Relaxed structures from a DFT study of the reaction C2H2(g) → C2H2* (addition to dangling bonds; one C atom bonds to each site) at the two atoms of one dimer (bare Si and bare Si) on otherwise H-covered Si(001)-2×1

They can include metastable forms and reference structures, such as a clean host or a free molecule. Learned potentials proposed many of the starting structures, and made any amorphous part.

A slab (H46Si112), relaxed in r2SCAN+rVV10 with the first 64 atoms held:
158
Lattice="15.3748 0 0 0 15.3748 0 0 0 25" pbc="T T F"
H 1.922 0.789 6
H 5.766 0.789 6
H 9.609 0.789 6
H 13.453 0.789 6
H 1.922 3.055 6
H 5.766 3.055 6
H 9.609 3.055 6
H 13.453 3.055 6
H 1.922 4.633 6
H 5.766 4.633 6
H 9.609 4.633 6
H 13.453 4.633 6
H 1.922 6.899 6
H 5.766 6.899 6
H 9.609 6.899 6
H 13.453 6.899 6
H 1.922 8.476 6
H 5.766 8.476 6
H 9.609 8.476 6
H 13.453 8.476 6
H 1.922 10.742 6
H 5.766 10.742 6
H 9.609 10.742 6
H 13.453 10.742 6
H 1.922 12.32 6
H 5.766 12.32 6
H 9.609 12.32 6
H 13.453 12.32 6
H 1.922 14.586 6
H 5.766 14.586 6
H 9.609 14.586 6
H 13.453 14.586 6
Si 1.922 1.922 6.968
Si 5.766 1.922 6.968
Si 9.609 1.922 6.968
Si 13.453 1.922 6.968
Si 1.922 5.766 6.968
Si 5.766 5.766 6.968
Si 9.609 5.766 6.968
Si 13.453 5.766 6.968
Si 1.922 9.609 6.968
Si 5.766 9.609 6.968
Si 9.609 9.609 6.968
Si 13.453 9.609 6.968
Si 1.922 13.453 6.968
Si 5.766 13.453 6.968
Si 9.609 13.453 6.968
Si 13.453 13.453 6.968
Si 0 1.922 8.327
Si 3.844 1.922 8.327
Si 7.687 1.922 8.327
Si 11.531 1.922 8.327
Si 0 5.766 8.327
Si 3.844 5.766 8.327
Si 7.687 5.766 8.327
Si 11.531 5.766 8.327
Si 0 9.609 8.327
Si 3.844 9.609 8.327
Si 7.687 9.609 8.327
Si 11.531 9.609 8.327
Si 0 13.453 8.327
Si 3.844 13.453 8.327
Si 7.687 13.453 8.327
Si 11.531 13.453 8.327
Si 3.874 0 9.682
Si 7.653 0 9.684
Si 11.562 0 9.685
Si 15.34 0 9.686
Si 3.881 3.845 9.687
Si 7.654 3.843 9.682
Si 11.571 3.841 9.677
Si 15.345 3.844 9.684
Si 3.878 7.687 9.686
Si 7.65 7.687 9.687
Si 11.554 7.687 9.689
Si 15.341 7.687 9.686
Si 3.881 11.53 9.687
Si 7.654 11.532 9.682
Si 11.571 11.533 9.677
Si 15.345 11.531 9.684
Si 9.617 3.833 10.94
Si 9.617 11.542 10.94
Si 1.92 0 10.958
Si 9.607 0 10.959
Si 1.925 3.844 10.959
Si 1.922 7.687 10.959
Si 9.6 7.687 10.972
Si 1.925 11.531 10.959
Si 5.762 0 11.123
Si 13.449 0 11.128
Si 5.77 3.85 11.134
Si 13.455 3.84 11.124
Si 5.763 7.687 11.134
Si 13.446 7.687 11.125
Si 5.77 11.525 11.134
Si 13.455 11.535 11.124
Si 1.92 1.922 12.274
Si 9.605 1.923 12.27
Si 9.579 5.747 12.271
Si 1.923 5.766 12.275
Si 1.923 9.609 12.275
Si 9.578 9.628 12.271
Si 1.92 13.453 12.274
Si 9.605 13.452 12.27
Si 5.762 1.921 12.524
Si 13.45 1.923 12.532
Si 5.775 5.77 12.544
Si 13.458 5.764 12.525
Si 5.776 9.605 12.544
Si 13.458 9.61 12.525
Si 5.762 13.454 12.524
Si 13.45 13.452 12.532
Si 0.108 1.922 13.768
Si 3.733 1.922 13.767
Si 7.791 1.923 13.762
Si 11.414 1.922 13.768
Si 11.426 5.714 13.765
Si 0.111 5.764 13.771
Si 3.735 5.768 13.77
Si 7.803 5.809 13.802
Si 0.111 9.61 13.771
Si 3.735 9.607 13.77
Si 7.803 9.566 13.802
Si 11.426 9.66 13.765
Si 0.108 13.453 13.768
Si 3.733 13.453 13.767
Si 7.791 13.451 13.762
Si 11.414 13.453 13.768
Si 10.461 7.687 14.534
Si 0.717 0 14.988
Si 3.125 0 14.987
Si 8.396 0 14.98
Si 10.804 0 14.985
Si 0.718 3.842 14.989
Si 3.127 3.844 14.988
Si 8.367 3.849 14.988
Si 10.773 3.824 15.004
Si 0.715 7.687 14.991
Si 3.123 7.688 14.991
Si 0.718 11.533 14.989
Si 3.127 11.531 14.988
Si 8.367 11.525 14.988
Si 10.773 11.551 15.004
Si 8.26 7.687 15.189
H 0.181 0 16.381
H 3.66 0 16.381
H 7.86 0 16.373
H 11.34 0 16.379
H 0.181 3.842 16.382
H 3.66 3.842 16.382
H 7.846 3.825 16.387
H 11.327 3.843 16.389
H 0.173 7.687 16.382
H 3.654 7.688 16.386
H 0.181 11.532 16.382
H 3.66 11.533 16.382
H 7.846 11.549 16.387
H 11.328 11.532 16.389

A slab (C2H48Si112), relaxed in r2SCAN+rVV10 with the first 64 atoms held:
162
Lattice="15.3748 0 0 0 15.3748 0 0 0 25" pbc="T T F"
H 1.922 0.789 6
H 5.766 0.789 6
H 9.609 0.789 6
H 13.453 0.789 6
H 1.922 3.055 6
H 5.766 3.055 6
H 9.609 3.055 6
H 13.453 3.055 6
H 1.922 4.633 6
H 5.766 4.633 6
H 9.609 4.633 6
H 13.453 4.633 6
H 1.922 6.899 6
H 5.766 6.899 6
H 9.609 6.899 6
H 13.453 6.899 6
H 1.922 8.476 6
H 5.766 8.476 6
H 9.609 8.476 6
H 13.453 8.476 6
H 1.922 10.742 6
H 5.766 10.742 6
H 9.609 10.742 6
H 13.453 10.742 6
H 1.922 12.32 6
H 5.766 12.32 6
H 9.609 12.32 6
H 13.453 12.32 6
H 1.922 14.586 6
H 5.766 14.586 6
H 9.609 14.586 6
H 13.453 14.586 6
Si 1.922 1.922 6.968
Si 5.766 1.922 6.968
Si 9.609 1.922 6.968
Si 13.453 1.922 6.968
Si 1.922 5.766 6.968
Si 5.766 5.766 6.968
Si 9.609 5.766 6.968
Si 13.453 5.766 6.968
Si 1.922 9.609 6.968
Si 5.766 9.609 6.968
Si 9.609 9.609 6.968
Si 13.453 9.609 6.968
Si 1.922 13.453 6.968
Si 5.766 13.453 6.968
Si 9.609 13.453 6.968
Si 13.453 13.453 6.968
Si 0 1.922 8.327
Si 3.844 1.922 8.327
Si 7.687 1.922 8.327
Si 11.531 1.922 8.327
Si 0 5.766 8.327
Si 3.844 5.766 8.327
Si 7.687 5.766 8.327
Si 11.531 5.766 8.327
Si 0 9.609 8.327
Si 3.844 9.609 8.327
Si 7.687 9.609 8.327
Si 11.531 9.609 8.327
Si 0 13.453 8.327
Si 3.844 13.453 8.327
Si 7.687 13.453 8.327
Si 11.531 13.453 8.327
Si 3.877 0 9.684
Si 7.655 0 9.684
Si 11.563 0 9.684
Si 15.341 0 9.684
Si 3.874 3.842 9.681
Si 7.655 3.844 9.683
Si 11.564 3.844 9.683
Si 15.344 3.842 9.681
Si 3.879 7.687 9.685
Si 7.661 7.687 9.692
Si 11.558 7.687 9.692
Si 15.34 7.687 9.685
Si 3.874 11.533 9.68
Si 7.655 11.531 9.682
Si 11.564 11.531 9.683
Si 15.344 11.533 9.681
Si 1.922 0 10.958
Si 9.609 0 10.96
Si 1.922 3.842 10.957
Si 9.609 3.849 10.957
Si 1.922 7.687 10.956
Si 9.609 7.687 10.985
Si 1.922 11.532 10.956
Si 9.609 11.526 10.957
Si 5.766 0 11.126
Si 13.452 0 11.126
Si 5.762 3.839 11.118
Si 13.457 3.839 11.118
Si 5.768 7.687 11.128
Si 13.451 7.687 11.129
Si 5.762 11.536 11.118
Si 13.457 11.536 11.118
Si 1.922 1.922 12.274
Si 9.609 1.925 12.271
Si 1.922 5.765 12.271
Si 9.609 5.757 12.3
Si 1.922 9.61 12.271
Si 9.609 9.618 12.299
Si 9.609 13.449 12.271
Si 1.922 13.453 12.274
Si 5.766 1.922 12.526
Si 13.453 1.922 12.526
Si 5.756 5.754 12.519
Si 13.462 5.754 12.519
Si 5.756 9.62 12.519
Si 13.463 9.62 12.519
Si 5.766 13.453 12.526
Si 13.453 13.452 12.526
Si 0.109 1.922 13.767
Si 3.735 1.922 13.766
Si 7.798 1.922 13.766
Si 11.42 1.922 13.766
Si 7.767 5.739 13.779
Si 11.452 5.739 13.779
Si 0.112 5.763 13.764
Si 3.732 5.763 13.764
Si 0.112 9.612 13.764
Si 3.732 9.612 13.764
Si 7.767 9.636 13.778
Si 11.451 9.636 13.778
Si 0.109 13.453 13.767
Si 3.735 13.453 13.767
Si 7.798 13.453 13.766
Si 11.42 13.453 13.766
Si 8.429 7.688 14.896
Si 10.79 7.687 14.897
Si 0.718 0 14.986
Si 3.126 0 14.986
Si 8.405 0 14.983
Si 10.813 0 14.983
Si 0.718 3.843 14.986
Si 3.126 3.843 14.986
Si 8.406 3.833 15.002
Si 10.813 3.833 15.002
Si 0.718 7.687 14.981
Si 3.126 7.687 14.981
Si 0.718 11.532 14.986
Si 3.126 11.532 14.986
Si 8.405 11.542 15.002
Si 10.813 11.542 15.002
H 0.183 0 16.38
H 3.661 0 16.38
H 7.87 0 16.377
H 11.349 0 16.377
H 0.182 3.844 16.38
H 3.663 3.845 16.38
H 7.872 3.82 16.397
H 11.347 3.82 16.397
H 0.184 7.687 16.376
H 3.66 7.688 16.376
H 0.182 11.53 16.38
H 3.663 11.53 16.38
H 7.871 11.554 16.396
H 11.347 11.554 16.397
C 8.933 7.689 16.726
C 10.285 7.689 16.726
H 8.333 7.687 17.635
H 10.885 7.692 17.635

A slab (C2H48Si112), relaxed in r2SCAN+rVV10 with the first 64 atoms held:
162
Lattice="15.3748 0 0 0 15.3748 0 0 0 25" pbc="T T F"
H 1.922 0.789 6
H 5.766 0.789 6
H 9.609 0.789 6
H 13.453 0.789 6
H 1.922 3.055 6
H 5.766 3.055 6
H 9.609 3.055 6
H 13.453 3.055 6
H 1.922 4.633 6
H 5.766 4.633 6
H 9.609 4.633 6
H 13.453 4.633 6
H 1.922 6.899 6
H 5.766 6.899 6
H 9.609 6.899 6
H 13.453 6.899 6
H 1.922 8.476 6
H 5.766 8.476 6
H 9.609 8.476 6
H 13.453 8.476 6
H 1.922 10.742 6
H 5.766 10.742 6
H 9.609 10.742 6
H 13.453 10.742 6
H 1.922 12.32 6
H 5.766 12.32 6
H 9.609 12.32 6
H 13.453 12.32 6
H 1.922 14.586 6
H 5.766 14.586 6
H 9.609 14.586 6
H 13.453 14.586 6
Si 1.922 1.922 6.968
Si 5.766 1.922 6.968
Si 9.609 1.922 6.968
Si 13.453 1.922 6.968
Si 1.922 5.766 6.968
Si 5.766 5.766 6.968
Si 9.609 5.766 6.968
Si 13.453 5.766 6.968
Si 1.922 9.609 6.968
Si 5.766 9.609 6.968
Si 9.609 9.609 6.968
Si 13.453 9.609 6.968
Si 1.922 13.453 6.968
Si 5.766 13.453 6.968
Si 9.609 13.453 6.968
Si 13.453 13.453 6.968
Si 0 1.922 8.327
Si 3.844 1.922 8.327
Si 7.687 1.922 8.327
Si 11.531 1.922 8.327
Si 0 5.766 8.327
Si 3.844 5.766 8.327
Si 7.687 5.766 8.327
Si 11.531 5.766 8.327
Si 0 9.609 8.327
Si 3.844 9.609 8.327
Si 7.687 9.609 8.327
Si 11.531 9.609 8.327
Si 0 13.453 8.327
Si 3.844 13.453 8.327
Si 7.687 13.453 8.327
Si 11.531 13.453 8.327
Si 3.877 0 9.684
Si 7.655 0 9.683
Si 11.566 0 9.685
Si 15.34 0 9.686
Si 3.872 3.839 9.674
Si 7.667 3.848 9.692
Si 15.346 3.84 9.677
Si 11.555 3.851 9.697
Si 3.87 7.687 9.675
Si 7.656 7.687 9.683
Si 11.571 7.687 9.686
Si 15.341 7.687 9.683
Si 3.872 11.536 9.674
Si 7.666 11.527 9.692
Si 11.555 11.524 9.697
Si 15.345 11.535 9.677
Si 1.921 0 10.957
Si 9.609 0 10.956
Si 1.922 3.84 10.953
Si 9.608 3.874 11.007
Si 1.921 7.687 10.956
Si 9.613 7.688 10.959
Si 1.922 11.535 10.953
Si 9.607 11.502 11.006
Si 5.766 0 11.124
Si 13.453 0 11.132
Si 5.759 3.827 11.101
Si 13.464 3.834 11.114
Si 5.757 7.687 11.104
Si 13.459 7.687 11.133
Si 5.759 11.548 11.101
Si 13.463 11.54 11.114
Si 1.922 1.921 12.273
Si 9.608 1.921 12.28
Si 1.924 5.761 12.266
Si 9.632 5.826 12.344
Si 1.923 9.613 12.267
Si 9.631 9.55 12.342
Si 1.922 13.453 12.273
Si 9.608 13.454 12.28
Si 5.767 1.921 12.522
Si 13.452 1.923 12.532
Si 5.75 5.748 12.473
Si 13.474 5.745 12.513
Si 5.75 9.626 12.473
Si 13.474 9.63 12.513
Si 5.767 13.454 12.522
Si 13.452 13.451 12.532
Si 3.748 5.753 13.74
Si 3.747 9.621 13.74
Si 0.112 1.923 13.769
Si 3.737 1.92 13.762
Si 7.794 1.929 13.77
Si 11.419 1.924 13.774
Si 0.121 5.763 13.767
Si 7.719 5.813 13.773
Si 11.485 5.764 13.804
Si 0.12 9.611 13.769
Si 7.719 9.561 13.773
Si 11.482 9.611 13.802
Si 7.793 13.446 13.77
Si 0.111 13.451 13.769
Si 3.737 13.454 13.762
Si 11.418 13.451 13.774
Si 3.174 7.687 14.945
Si 8.506 7.687 14.919
Si 0.721 0 14.986
Si 3.129 0 14.984
Si 8.4 0 14.99
Si 10.809 0 14.992
Si 0.729 3.844 14.987
Si 3.137 3.844 14.979
Si 10.808 3.848 14.995
Si 8.395 3.876 14.963
Si 0.774 7.686 14.963
Si 0.729 11.531 14.987
Si 3.137 11.53 14.979
Si 8.395 11.499 14.963
Si 10.807 11.527 14.994
Si 11.6 7.689 15.149
H 3.703 7.687 16.342
H 0.189 -0.001 16.381
H 3.666 0 16.377
H 7.867 0 16.384
H 11.342 0 16.387
H 0.197 3.847 16.383
H 11.318 3.83 16.398
H 3.68 3.852 16.37
H 7.869 3.868 16.36
H 0.348 7.683 16.39
H 0.197 11.528 16.383
H 3.68 11.523 16.37
H 7.869 11.507 16.361
H 11.318 11.544 16.397
C 12.815 7.698 16.554
C 11.554 7.69 16.963
H 13.786 7.707 17.038
H 11.015 7.688 17.904

A slab (C2H48Si112), relaxed in r2SCAN+rVV10 with the first 64 atoms held:
162
Lattice="15.3748 0 0 0 15.3748 0 0 0 25" pbc="T T F"
H 1.922 0.789 6
H 5.766 0.789 6
H 9.609 0.789 6
H 13.453 0.789 6
H 1.922 3.055 6
H 5.766 3.055 6
H 9.609 3.055 6
H 13.453 3.055 6
H 1.922 4.633 6
H 5.766 4.633 6
H 9.609 4.633 6
H 13.453 4.633 6
H 1.922 6.899 6
H 5.766 6.899 6
H 9.609 6.899 6
H 13.453 6.899 6
H 1.922 8.476 6
H 5.766 8.476 6
H 9.609 8.476 6
H 13.453 8.476 6
H 1.922 10.742 6
H 5.766 10.742 6
H 9.609 10.742 6
H 13.453 10.742 6
H 1.922 12.32 6
H 5.766 12.32 6
H 9.609 12.32 6
H 13.453 12.32 6
H 1.922 14.586 6
H 5.766 14.586 6
H 9.609 14.586 6
H 13.453 14.586 6
Si 1.922 1.922 6.968
Si 5.766 1.922 6.968
Si 9.609 1.922 6.968
Si 13.453 1.922 6.968
Si 1.922 5.766 6.968
Si 5.766 5.766 6.968
Si 9.609 5.766 6.968
Si 13.453 5.766 6.968
Si 1.922 9.609 6.968
Si 5.766 9.609 6.968
Si 9.609 9.609 6.968
Si 13.453 9.609 6.968
Si 1.922 13.453 6.968
Si 5.766 13.453 6.968
Si 9.609 13.453 6.968
Si 13.453 13.453 6.968
Si 0 1.922 8.327
Si 3.844 1.922 8.327
Si 7.687 1.922 8.327
Si 11.531 1.922 8.327
Si 0 5.766 8.327
Si 3.844 5.766 8.327
Si 7.687 5.766 8.327
Si 11.531 5.766 8.327
Si 0 9.609 8.327
Si 3.844 9.609 8.327
Si 7.687 9.609 8.327
Si 11.531 9.609 8.327
Si 0 13.453 8.327
Si 3.844 13.453 8.327
Si 7.687 13.453 8.327
Si 11.531 13.453 8.327
Si 3.878 0 9.685
Si 7.657 0 9.685
Si 11.565 0 9.684
Si 15.342 0 9.683
Si 3.877 3.845 9.686
Si 7.656 3.843 9.681
Si 11.569 3.842 9.682
Si 15.338 3.845 9.686
Si 3.875 7.687 9.684
Si 7.658 7.687 9.681
Si 11.569 7.688 9.682
Si 15.338 7.688 9.685
Si 3.872 11.532 9.683
Si 7.655 11.532 9.682
Si 11.566 11.532 9.683
Si 15.333 11.528 9.689
Si 9.612 3.837 10.949
Si 1.922 0 10.958
Si 9.611 -0.001 10.961
Si 1.921 3.843 10.958
Si 1.92 7.688 10.957
Si 9.613 7.692 10.951
Si 1.917 11.53 10.958
Si 9.611 11.534 10.952
Si 5.769 0.002 11.128
Si 5.771 3.844 11.127
Si 13.45 3.849 11.135
Si 5.768 7.69 11.119
Si 13.453 7.686 11.132
Si 5.763 11.538 11.119
Si 13.444 11.517 11.14
Si 13.454 15.372 11.125
Si 1.923 1.922 12.274
Si 9.616 1.923 12.275
Si 1.918 5.766 12.273
Si 9.659 5.764 12.253
Si 1.911 9.608 12.275
Si 9.636 9.613 12.265
Si 1.92 13.452 12.274
Si 9.613 13.451 12.275
Si 5.771 1.924 12.532
Si 13.453 1.92 12.525
Si 5.772 5.773 12.527
Si 13.432 5.771 12.541
Si 5.758 9.613 12.514
Si 13.449 13.449 12.527
Si 5.767 13.453 12.53
Si 13.417 9.594 12.552
Si 7.836 5.731 13.728
Si 7.8 9.642 13.727
Si 0.109 1.921 13.767
Si 3.737 1.92 13.767
Si 7.805 1.926 13.77
Si 11.427 1.924 13.77
Si 0.102 5.767 13.766
Si 3.736 5.763 13.764
Si 11.406 5.845 13.802
Si 11.386 9.509 13.82
Si 0.095 9.605 13.768
Si 3.732 9.614 13.762
Si 11.423 13.439 13.772
Si 0.106 13.451 13.767
Si 3.734 13.452 13.766
Si 7.8 13.454 13.769
Si 8.558 7.711 14.823
Si 0.717 -0.001 14.986
Si 3.125 -0.001 14.987
Si 8.413 0.002 14.988
Si 0.715 3.845 14.985
Si 3.124 3.842 14.985
Si 8.446 3.841 14.992
Si 10.853 3.868 14.971
Si 0.712 7.686 14.99
Si 3.121 7.689 14.974
Si 0.712 11.528 14.985
Si 3.121 11.531 14.986
Si 8.427 11.532 14.982
Si 10.835 11.496 14.974
Si 10.822 15.37 14.985
Si 10.999 7.662 15.314
H 6.172 6.921 16.269
H 0.184 0 16.381
H 3.662 -0.001 16.381
H 7.876 0.002 16.382
H 0.187 3.844 16.382
H 3.664 3.849 16.379
H 7.881 3.874 16.376
H 11.367 3.851 16.374
C 7.147 7.337 16.426
H 0.193 7.683 16.39
H 3.678 7.684 16.366
H 0.183 11.531 16.382
H 3.659 11.527 16.379
H 7.873 11.504 16.371
H 11.341 11.524 16.381
H 11.351 15.373 16.381
C 8.153 7.855 16.914
H 8.881 8.276 17.577
